Relaxed structures: Pnma LaGaO3(100) on Amm2 BaTiO3(010)

1 cell of LaGaO3(100) on 2 of BaTiO3(010), with [001] along [001]; the film is strained by +3.1% and +2.2% in the plane and −1.8% along its normal. The learned potential PET-MAD placed the film on the substrate, for up to three pairs of terminations. DFT then relaxed up to 6 Å on each side of the interface, with the rest of the substrate held and the rest of the film rigid, and the same atoms of each slab alone.

The interface (14 Ba, 14 Ga, 14 La, 84 O and 14 Ti atoms), relaxed in r2SCAN+rVV10:
140
Lattice="0 5.6833 0 -7.9432 0 0 0 0 51.2" pbc="T T F"
O -5.959 1.417 6.575
O -1.988 1.417 6.575
Ba -7.94 0.006 7.635
Ba -3.968 0.006 7.635
O -3.977 3.015 7.733
O -0.005 3.015 7.733
Ti -5.948 2.628 7.818
Ti -1.976 2.628 7.818
O -5.961 4.432 9.119
O -1.989 4.432 9.119
O -5.957 1.513 9.238
O -1.985 1.513 9.238
O -3.975 0.065 10.568
O -0.003 0.065 10.568
Ba -7.94 2.854 10.618
Ba -3.969 2.854 10.618
Ti -5.951 5.599 10.564
Ti -1.98 5.599 10.564
O -5.957 1.513 12.028
O -1.986 1.513 12.028
O -5.957 4.354 11.982
O -1.986 4.354 11.982
Ba -3.972 0.007 13.422
Ba 0 0.007 13.422
Ti -5.957 2.783 13.422
Ti -1.986 2.783 13.422
O -3.972 2.919 13.422
O 0 2.919 13.422
O -5.957 1.513 14.816
O -1.986 1.513 14.816
O -5.957 4.354 14.862
O -1.986 4.354 14.862
O -3.972 0.078 16.256
O 0 0.078 16.256
Ba -3.972 2.849 16.256
Ba 0 2.849 16.256
Ti -5.957 5.625 16.256
Ti -1.986 5.625 16.256
O -5.957 1.513 17.696
O -1.986 1.513 17.696
O -5.957 4.354 17.65
O -1.986 4.354 17.65
Ba -3.972 0.007 19.09
Ba 0 0.007 19.09
Ti -5.957 2.783 19.09
Ti -1.986 2.783 19.09
O -3.972 2.919 19.09
O 0 2.919 19.09
O -5.949 1.518 20.478
O -1.982 1.518 20.477
O -5.953 4.364 20.536
O -1.974 4.363 20.536
O -7.908 0.086 21.928
O -3.936 0.063 21.927
Ba -3.986 2.857 21.919
Ba -0.014 2.853 21.918
Ti -6.017 5.64 21.931
Ti -2.043 5.638 21.929
O -5.924 1.517 23.342
O -1.996 1.524 23.341
O -5.965 4.352 23.325
O -1.958 4.358 23.325
Ba -3.984 0.019 24.745
Ba -0.012 0.019 24.754
O -7.922 2.817 24.802
Ti -5.999 2.821 24.762
Ti -2.017 2.819 24.761
O -3.948 2.983 24.819
O -5.836 1.51 26.111
O -2.084 1.497 26.105
O -6.074 4.226 26.199
O -1.844 4.214 26.208
Ga -5.973 0.054 27.499
Ga -1.965 0.053 27.5
La -3.98 2.934 27.48
La -0.011 2.887 27.541
O -7.937 0.425 27.588
O -3.964 5.404 27.586
O -5.644 1.577 28.741
O -2.286 1.593 28.729
O -6.251 4.38 28.913
O -1.685 4.393 28.923
La -3.967 0.089 30.107
O -7.939 2.476 30.139
La -7.939 0.019 30.239
Ga -5.967 2.881 30.182
Ga -1.972 2.883 30.186
O -3.97 3.299 30.208
O -5.651 1.34 31.406
O -2.291 1.34 31.398
O -6.253 4.187 31.644
O -1.674 4.182 31.644
O -0.009 0.455 32.821
La -3.973 2.876 32.775
Ga -5.953 0.056 32.868
Ga -1.981 0.057 32.868
O -3.955 5.346 32.912
La -7.934 2.92 32.962
O -5.662 1.628 34.065
O -2.278 1.641 34.067
O -6.253 4.482 34.363
O -1.691 4.468 34.364
La -3.961 0.08 35.471
O -7.927 2.505 35.517
Ga -5.952 2.899 35.563
Ga -1.982 2.898 35.563
O -3.98 3.296 35.605
La -0.002 0.032 35.657
O -5.652 1.317 36.765
O -2.274 1.332 36.763
O -6.244 4.172 37.059
O -1.682 4.159 37.057
O -0.009 0.455 38.212
La -3.973 2.876 38.166
Ga -5.953 0.056 38.259
Ga -1.981 0.057 38.26
O -3.955 5.346 38.304
La -7.934 2.92 38.353
O -5.662 1.628 39.456
O -2.278 1.641 39.458
O -6.247 4.449 39.773
O -1.683 4.452 39.778
La -3.964 0.046 40.812
O -7.936 2.528 41.007
Ga -5.939 2.896 40.988
Ga -1.996 2.898 40.985
O -3.971 3.296 40.991
La -7.94 5.651 41.112
O -5.638 1.274 42.025
O -2.291 1.276 42.026
O -6.204 4.148 42.624
O -1.731 4.147 42.62
O 0.001 0.316 43.514
Ga -5.851 0.199 43.585
Ga -2.08 0.202 43.586
La -3.967 2.822 43.609
O -3.966 5.29 43.701
La -7.94 2.661 43.782
O -5.85 1.778 44.626
O -2.087 1.781 44.628

The strained slab of Pnma LaGaO3(100) alone (14 Ga, 14 La and 42 O atoms), relaxed in r2SCAN+rVV10:
70
Lattice="0 5.6833 0 -7.9432 0 0 0 0 32" pbc="T T F"
O -6.066 3.973 6.992
O -1.883 3.983 6.989
La -3.973 3.075 7.815
O -7.94 0.447 7.915
La -0.002 2.92 7.994
Ga -6.048 5.555 8.019
Ga -1.895 5.559 8.017
O -3.982 5.448 8.072
O -5.717 1.619 8.964
O -2.227 1.614 8.951
O -6.255 4.502 9.596
O -1.694 4.502 9.593
La -3.973 0.101 10.494
O 0.001 2.487 10.597
Ga -5.966 2.874 10.616
Ga -1.974 2.878 10.624
O -3.97 3.233 10.58
La -0.002 0.059 10.781
O -5.674 1.305 11.793
O -2.273 1.307 11.786
O -6.21 4.115 12.185
O -1.718 4.114 12.182
La -3.973 2.879 13.236
Ga -5.953 0.058 13.329
Ga -1.981 0.06 13.33
O -0.009 0.457 13.282
La -7.934 2.922 13.423
O -3.955 5.349 13.373
O -5.662 1.63 14.526
O -2.278 1.643 14.528
O -6.253 4.485 14.825
O -1.691 4.47 14.825
La -3.961 0.083 15.932
O -7.927 2.507 15.979
Ga -5.952 2.901 16.024
Ga -1.982 2.901 16.025
La -0.002 0.035 16.119
O -3.98 3.299 16.066
O -5.652 1.32 17.226
O -2.274 1.335 17.224
O -6.245 4.175 17.521
O -1.682 4.162 17.518
La -3.973 2.879 18.627
Ga -5.953 0.058 18.721
Ga -1.981 0.06 18.721
O -0.009 0.457 18.674
La -7.934 2.922 18.814
O -3.955 5.349 18.765
O -5.662 1.63 19.917
O -2.278 1.643 19.919
O -6.247 4.451 20.234
O -1.683 4.455 20.239
La -3.964 0.048 21.274
Ga -5.939 2.898 21.449
Ga -1.997 2.9 21.446
O -7.937 2.531 21.469
O -3.971 3.299 21.453
La -7.94 5.654 21.573
O -5.639 1.276 22.487
O -2.291 1.278 22.487
O -1.731 4.149 23.081
O -6.204 4.151 23.085
Ga -5.851 0.202 24.046
Ga -2.081 0.204 24.047
O 0 0.319 23.976
La -3.968 2.824 24.07
La -7.94 2.664 24.243
O -3.966 5.293 24.162
O -5.85 1.78 25.087
O -2.087 1.784 25.09

The interface (14 Ba, 14 Ga, 14 La, 84 O and 14 Ti atoms), relaxed in r2SCAN+rVV10:
140
Lattice="0 5.6833 0 -7.9432 0 0 0 0 51.2" pbc="T T F"
O -5.959 1.417 6.533
O -1.988 1.417 6.533
Ba -7.94 0.006 7.593
Ba -3.968 0.006 7.593
O -3.977 3.015 7.69
O -0.005 3.015 7.69
Ti -5.948 2.628 7.776
Ti -1.976 2.628 7.776
O -5.961 4.432 9.076
O -1.989 4.432 9.076
O -5.957 1.513 9.195
O -1.985 1.513 9.195
O -3.975 0.065 10.525
O -0.003 0.065 10.525
Ti -5.951 5.599 10.522
Ti -1.98 5.599 10.522
Ba -7.94 2.854 10.575
Ba -3.969 2.854 10.575
O -5.957 4.354 11.939
O -1.986 4.354 11.939
O -5.957 1.513 11.986
O -1.986 1.513 11.986
Ba -3.972 0.007 13.379
Ba 0 0.007 13.379
Ti -5.957 2.783 13.379
Ti -1.986 2.783 13.379
O -3.972 2.919 13.379
O 0 2.919 13.379
O -5.957 1.513 14.773
O -1.986 1.513 14.773
O -5.957 4.354 14.82
O -1.986 4.354 14.82
O -3.972 0.078 16.213
O 0 0.078 16.213
Ba -3.972 2.849 16.213
Ba 0 2.849 16.213
Ti -5.957 5.625 16.213
Ti -1.986 5.625 16.213
O -5.957 4.354 17.608
O -1.986 4.354 17.608
O -5.957 1.513 17.654
O -1.986 1.513 17.654
Ba -3.972 0.007 19.048
Ba 0 0.007 19.048
Ti -5.957 2.783 19.048
Ti -1.986 2.783 19.048
O -3.972 2.919 19.048
O 0 2.919 19.048
O -5.953 1.517 20.435
O -1.978 1.518 20.436
O -5.946 4.363 20.493
O -1.982 4.364 20.492
O -7.909 0.061 21.884
O -3.937 0.084 21.886
Ba -3.984 2.853 21.875
Ba -0.014 2.855 21.877
Ti -6.013 5.637 21.887
Ti -2.043 5.638 21.888
O -5.967 1.522 23.299
O -1.953 1.514 23.301
O -1.993 4.348 23.28
O -5.93 4.356 23.282
Ba -3.983 0.017 24.71
Ba -0.012 0.016 24.703
Ti -5.987 2.817 24.719
Ti -2.025 2.82 24.719
O -3.951 2.815 24.761
O -7.92 2.98 24.775
O -6.055 1.495 26.063
O -1.864 1.51 26.072
O -5.815 4.212 26.163
O -2.101 4.227 26.152
La -0.008 2.929 27.439
Ga -5.937 0.048 27.456
Ga -2.001 0.049 27.456
O -3.965 0.42 27.545
La -3.983 2.883 27.495
O -7.936 5.398 27.543
O -6.257 1.585 28.689
O -1.67 1.567 28.701
O -5.654 4.385 28.877
O -2.28 4.37 28.866
La -7.937 0.085 30.065
O -3.967 2.469 30.097
Ga -5.943 2.878 30.142
Ga -1.995 2.875 30.138
La -3.967 0.013 30.195
O -7.942 3.293 30.163
O -6.263 1.338 31.357
O -1.677 1.338 31.364
O -5.644 4.179 31.599
O -2.281 4.184 31.599
La 0 2.871 32.731
Ga -5.951 0.053 32.825
Ga -1.981 0.051 32.825
O -3.979 0.45 32.778
La -3.961 2.915 32.918
O -7.925 5.341 32.869
O -6.248 1.636 34.023
O -1.689 1.623 34.021
O -5.661 4.463 34.321
O -2.28 4.478 34.32
La -7.932 0.076 35.428
O -3.954 2.5 35.474
Ga -5.952 2.894 35.52
Ga -1.98 2.894 35.519
La -3.972 0.028 35.614
O -0.008 3.291 35.561
O -6.244 1.327 36.72
O -1.679 1.312 36.721
O -5.652 4.155 37.014
O -2.272 4.167 37.016
La 0 2.871 38.123
Ga -5.951 0.053 38.216
Ga -1.981 0.051 38.216
O -3.979 0.45 38.169
La -3.961 2.915 38.31
O -7.925 5.341 38.26
O -6.248 1.636 39.415
O -1.689 1.623 39.413
O -5.628 4.407 39.607
O -2.344 4.465 39.768
La -7.818 0.113 40.886
Ga -1.981 2.848 40.859
Ga -5.998 2.948 40.904
O -3.935 2.55 40.995
O -0.114 3.372 40.954
La -3.982 0.013 41.067
O -1.738 1.267 42.016
O -5.758 4.45 42.089
O -6.339 1.648 42.225
O -2.275 4.251 42.888
Ga -1.812 0.218 43.638
La -0.068 2.849 43.569
O -4.345 0.391 43.747
La -4.057 2.683 43.687
O -7.857 5.484 43.662
Ga -5.989 5.242 43.779
O -1.927 1.743 44.636
O -5.976 3.591 44.672

The strained slab of Pnma LaGaO3(100) alone (14 Ga, 14 La and 42 O atoms), relaxed in r2SCAN+rVV10:
70
Lattice="0 5.6833 0 -7.9432 0 0 0 0 32" pbc="T T F"
O -5.847 4.01 6.911
O -2.089 4.005 6.914
La -7.938 3.102 7.737
O -3.965 0.473 7.841
La -3.968 2.946 7.915
Ga -5.862 5.585 7.941
Ga -2.072 5.583 7.943
O 0.001 5.475 7.995
O -6.193 1.642 8.874
O -1.739 1.644 8.88
O -5.664 4.522 9.516
O -2.274 4.524 9.519
La -7.939 0.108 10.419
O -3.966 2.501 10.515
Ga -5.943 2.888 10.542
Ga -1.99 2.886 10.537
O -7.939 3.246 10.501
La -3.97 0.07 10.703
O -6.24 1.313 11.707
O -1.7 1.311 11.712
O -5.687 4.115 12.101
O -2.236 4.116 12.105
Ga -5.95 0.054 13.248
Ga -1.98 0.052 13.248
O -3.979 0.451 13.201
La 0 2.872 13.155
La -3.961 2.916 13.341
O -7.924 5.343 13.292
O -6.248 1.637 14.447
O -1.688 1.624 14.445
O -5.66 4.464 14.744
O -2.28 4.479 14.743
La -7.931 0.077 15.851
O -3.953 2.501 15.898
Ga -5.952 2.895 15.944
Ga -1.979 2.895 15.943
La -3.971 0.029 16.037
O -0.007 3.293 15.985
O -6.244 1.328 17.143
O -1.678 1.313 17.145
O -5.652 4.156 17.437
O -2.271 4.168 17.439
La 0 2.872 18.546
Ga -5.95 0.054 18.64
Ga -1.98 0.052 18.639
O -3.979 0.451 18.592
La -3.961 2.916 18.733
O -7.924 5.343 18.684
O -6.248 1.637 19.838
O -1.688 1.624 19.836
O -5.628 4.408 20.03
O -2.343 4.467 20.191
La -7.818 0.114 21.309
Ga -1.98 2.849 21.282
Ga -5.997 2.949 21.328
O -3.935 2.552 21.418
O -0.114 3.373 21.378
La -3.981 0.014 21.491
O -1.738 1.268 22.439
O -5.757 4.451 22.513
O -6.338 1.649 22.649
O -2.274 4.252 23.311
La -0.067 2.85 23.992
Ga -1.811 0.219 24.061
La -4.056 2.684 24.111
O -7.857 5.486 24.085
O -4.344 0.392 24.17
Ga -5.989 5.244 24.202
O -1.927 1.744 25.059
O -5.975 3.592 25.095
